Relaxed surfaces of K3MnV2O8 (C2/m)

Miller indices refer to the conventional cell with roughly a = 9.9 Å, b = 5.5 Å, c = 7.4 Å, beta = 90.1°. A slab's termination, or an adsorbate's site, needn't be the most stable one. Unless it was free, the lattice is the bulk crystal's, which may come from another functional.

A (001) slab (6 K, 2 Mn, 16 O and 4 V atoms), relaxed in r2SCAN+U with the first 18 atoms held:
28
Lattice="5.7475 0 0 0.3984 9.714 0 0 0 22.9302" pbc="T T F"
K 5.493 3.025 8.86
K 2.818 7.882 8.86
O 4.005 0.574 9.034
O 1.202 0.662 8.953
O 2.627 3.078 9.034
O 1.331 5.431 9.034
O 4.275 5.519 8.953
O 5.7 7.935 9.034
Mn 2.585 4.588 10.215
Mn 5.658 9.445 10.215
O 5.218 1.242 11.396
O 3.839 3.746 11.396
O 2.544 6.099 11.396
O 1.165 8.603 11.396
O 0.895 3.658 11.477
O 3.968 8.515 11.477
K 2.352 1.295 11.569
K 5.425 6.152 11.569
K 5.698 9.39 6.737
O 2.722 1.32 6.766
O 5.721 6.518 6.773
V 2.619 1.447 8.401
V 5.687 6.29 8.397
V 5.231 2.887 12.032
V 2.552 7.73 12.028
O 5.195 2.659 13.656
O 2.447 7.857 13.663
K 5.625 9.504 13.693

A (001) slab (6 K, 2 Mn, 16 O and 4 V atoms), relaxed in r2SCAN+U with the first 5 atoms held:
28
Lattice="5.7475 0 0 0.3984 9.714 0 0 0 22.9302" pbc="T T F"
K 5.698 9.39 6.737
O 2.722 1.32 6.766
O 5.721 6.518 6.773
V 2.619 1.447 8.401
V 5.687 6.29 8.397
K 5.504 3.1 8.732
K 2.808 7.804 8.85
O 1.14 0.702 8.851
O 4.285 5.507 8.935
O 1.331 5.42 9.009
O 3.94 0.487 9.053
O 2.664 3.056 9.054
O 5.693 7.913 9.106
Mn 2.616 4.631 10.185
Mn 5.722 9.492 10.152
O 5.247 1.31 11.23
O 2.605 6.237 11.272
O 1.342 8.786 11.255
O 0.923 3.706 11.393
O 3.877 3.82 11.368
K 2.423 1.431 11.582
K 5.481 6.161 11.676
O 4.08 8.568 11.829
V 5.27 2.916 11.936
V 2.566 7.805 12.044
O 5.265 2.642 13.555
O 2.119 7.766 13.626
K 5.768 9.578 13.666

A (001) slab with H added as an adsorbate (1 H, 6 K, 2 Mn, 16 O and 4 V atoms, net moment 1 μB), relaxed in r2SCAN+U with the first 5 atoms held:
29
Lattice="5.7475 0 0 0.3984 9.714 0 0 0 22.9302" pbc="T T F"
K 5.698 9.39 6.737
O 2.722 1.32 6.766
O 5.721 6.518 6.773
V 2.619 1.447 8.401
V 5.687 6.29 8.397
K 5.531 3.11 8.653
O 1.131 0.716 8.9
K 2.815 7.822 8.904
O 1.301 5.466 8.992
O 4.294 5.506 9.033
O 3.969 0.51 9.087
O 2.724 3.011 9.056
O 5.717 7.93 9.115
Mn 2.743 4.712 10.228
Mn 5.742 9.491 10.169
O 5.327 1.379 11.326
O 1.337 8.803 11.334
K 2.522 1.437 11.473
K 5.557 6.236 11.532
O 1.02 3.732 11.565
O 2.667 6.347 11.571
O 4.074 3.798 11.719
O 4.164 8.688 11.698
V 5.428 2.901 12.086
V 2.668 7.957 12.134
K 5.759 9.392 13.709
O 2.395 8.112 13.769
O 5.533 2.425 13.874
H 5.683 3.12 14.519

A (001) slab with H added as an adsorbate (1 H, 6 K, 2 Mn, 16 O and 4 V atoms, net moment 1 μB), relaxed in r2SCAN+U with the first 5 atoms held:
29
Lattice="5.7475 0 0 0.3984 9.714 0 0 0 22.9302" pbc="T T F"
K 5.698 9.39 6.737
O 2.722 1.32 6.766
O 5.721 6.518 6.773
V 2.619 1.447 8.401
V 5.687 6.29 8.397
K 5.541 3.15 8.72
K 2.803 7.761 8.798
O 1.097 0.74 8.884
O 1.316 5.453 8.919
O 2.789 3.005 9.01
O 4.293 5.519 9.032
O 3.901 0.416 9.082
O 5.76 7.927 9.189
Mn 5.802 9.599 10.087
Mn 2.684 4.645 10.241
O 5.213 1.36 11.236
O 1 3.779 11.333
O 2.675 6.496 11.377
O 1.307 8.899 11.44
K 2.511 1.515 11.591
K 5.393 6.22 11.6
O 4.004 3.867 11.72
V 5.419 2.953 12.015
V 2.381 7.859 12.275
O 3.814 8.64 12.578
O 5.662 2.617 13.626
K 5.344 0.08 13.824
O 1.443 7.445 13.817
H 1.713 6.662 14.307

A (001) slab with H added as an adsorbate (1 H, 6 K, 2 Mn, 16 O and 4 V atoms, net moment 1 μB), relaxed in r2SCAN+U with the first 5 atoms held:
29
Lattice="5.7475 0 0 0.3984 9.714 0 0 0 22.9302" pbc="T T F"
K 5.698 9.39 6.737
O 2.722 1.32 6.766
O 5.721 6.518 6.773
V 2.619 1.447 8.401
V 5.687 6.29 8.397
K 5.509 3.069 8.798
O 1.164 0.652 8.884
K 2.813 7.845 8.905
O 4.274 5.513 8.986
O 3.996 0.555 9.096
O 2.634 3.007 9.087
O 1.27 5.455 9.062
O 5.689 7.929 9.111
Mn 2.803 4.733 10.183
Mn 5.75 9.491 10.183
O 5.461 1.407 11.273
O 1.321 8.737 11.333
K 2.504 1.39 11.482
K 5.556 6.218 11.547
O 4.079 3.763 11.613
O 2.674 6.289 11.623
O 4.152 8.665 11.667
O 1.12 3.751 12.116
V 2.667 7.924 12.138
V 5.293 2.798 12.271
H 1.737 4.048 12.795
O 4.914 2.285 13.774
O 2.422 8.112 13.767
K 5.684 9.337 13.773

A (001) slab with H added as an adsorbate (1 H, 6 K, 2 Mn, 16 O and 4 V atoms, net moment 1 μB), relaxed in r2SCAN+U with the first 5 atoms held:
29
Lattice="5.7475 0 0 0.3984 9.714 0 0 0 22.9302" pbc="T T F"
K 5.698 9.39 6.737
O 2.722 1.32 6.766
O 5.721 6.518 6.773
V 2.619 1.447 8.401
V 5.687 6.29 8.397
K 5.546 3.098 8.723
O 1.127 0.726 8.894
O 1.315 5.461 8.938
K 2.815 7.828 8.9
O 3.945 0.461 9.058
O 2.781 2.995 9.095
O 4.31 5.497 9.07
O 5.744 7.92 9.136
Mn 2.711 4.724 10.186
Mn 5.731 9.506 10.175
O 5.249 1.452 11.218
O 1.34 8.836 11.355
K 2.522 1.423 11.493
O 1.021 3.755 11.498
O 2.668 6.342 11.569
K 5.582 6.274 11.55
O 4.174 8.689 11.701
O 3.965 3.868 12.016
V 2.673 7.962 12.131
V 5.518 2.859 12.17
H 3.436 4.243 12.729
O 0.136 2.369 13.684
O 2.415 8.092 13.762
K 5.788 9.42 13.764

A (001) slab with H added as an adsorbate (1 H, 6 K, 2 Mn, 16 O and 4 V atoms, net moment 1 μB), relaxed in r2SCAN+U with the first 5 atoms held:
29
Lattice="5.7475 0 0 0.3984 9.714 0 0 0 22.9302" pbc="T T F"
K 5.698 9.39 6.737
O 2.722 1.32 6.766
O 5.721 6.518 6.773
V 2.619 1.447 8.401
V 5.687 6.29 8.397
K 5.479 3.035 8.843
O 4.235 5.512 8.893
K 2.854 7.878 8.865
O 1.216 0.618 8.989
O 4.014 0.66 8.998
O 2.587 3.069 9.134
O 1.261 5.345 9.093
O 5.76 7.844 9.109
Mn 2.751 4.731 10.03
Mn 5.752 9.484 10.314
O 2.667 6.247 11.208
O 3.973 3.892 11.314
O 4.027 8.726 11.425
O 5.378 1.516 11.528
K 2.267 1.454 11.578
K 5.608 6.163 11.601
O 1.268 8.63 11.865
V 2.76 7.778 12.087
V 4.968 2.936 12.328
O 0.588 3.756 12.693
O 3.126 7.604 13.693
O 4.017 2.279 13.785
K 5.256 9.288 13.754
H 3.641 2.934 14.381

A (001) slab with H added as an adsorbate (1 H, 6 K, 2 Mn, 16 O and 4 V atoms, net moment 1 μB), relaxed in r2SCAN+U with the first 5 atoms held:
29
Lattice="5.7475 0 0 0.3984 9.714 0 0 0 22.9302" pbc="T T F"
K 5.698 9.39 6.737
O 2.722 1.32 6.766
O 5.721 6.518 6.773
V 2.619 1.447 8.401
V 5.687 6.29 8.397
K 5.476 3.028 8.908
O 4.233 5.52 8.905
K 2.853 7.875 8.859
O 1.218 0.611 8.978
O 4.01 0.656 9.003
O 1.257 5.342 9.101
O 5.769 7.843 9.111
O 2.585 3.064 9.151
Mn 2.749 4.726 10.041
Mn 5.756 9.496 10.315
O 2.657 6.246 11.214
O 3.974 3.892 11.331
O 4.036 8.717 11.43
K 2.295 1.402 11.541
O 5.441 1.58 11.475
K 5.584 6.202 11.577
O 1.273 8.646 11.861
V 2.756 7.78 12.089
V 4.908 2.902 12.378
O 0.648 3.87 12.827
O 4.037 2.284 13.625
H 1.112 3.839 13.667
O 3.11 7.608 13.695
K 5.247 9.324 13.762

A (001) slab (6 K, 2 Mn, 16 O and 4 V atoms), relaxed in r2SCAN+U with the first 5 atoms held:
28
Lattice="5.7475 0 0 0.3984 9.714 0 0 0 22.9302" pbc="T T F"
K 5.698 9.39 6.737
O 2.722 1.32 6.766
O 5.721 6.518 6.773
V 2.619 1.447 8.401
V 5.687 6.29 8.397
K 2.824 7.841 8.753
O 1.223 0.602 8.903
K 5.478 3.029 8.883
O 4.254 5.51 8.894
O 4.042 0.577 8.961
O 1.283 5.379 9.032
O 2.562 3.061 9.081
O 5.709 7.899 9.107
Mn 2.718 4.695 10.055
Mn 5.634 9.464 10.224
O 5.311 1.365 11.174
O 2.582 6.235 11.203
O 3.859 3.835 11.258
O 3.866 8.715 11.306
O 1.035 8.641 11.548
K 2.148 1.521 11.704
K 5.482 5.998 11.723
V 2.558 7.828 11.934
V 4.904 2.754 12.189
O 0.573 3.564 12.484
O 4.173 2.128 13.536
O 2.751 7.798 13.565
K 5.129 9.292 13.722
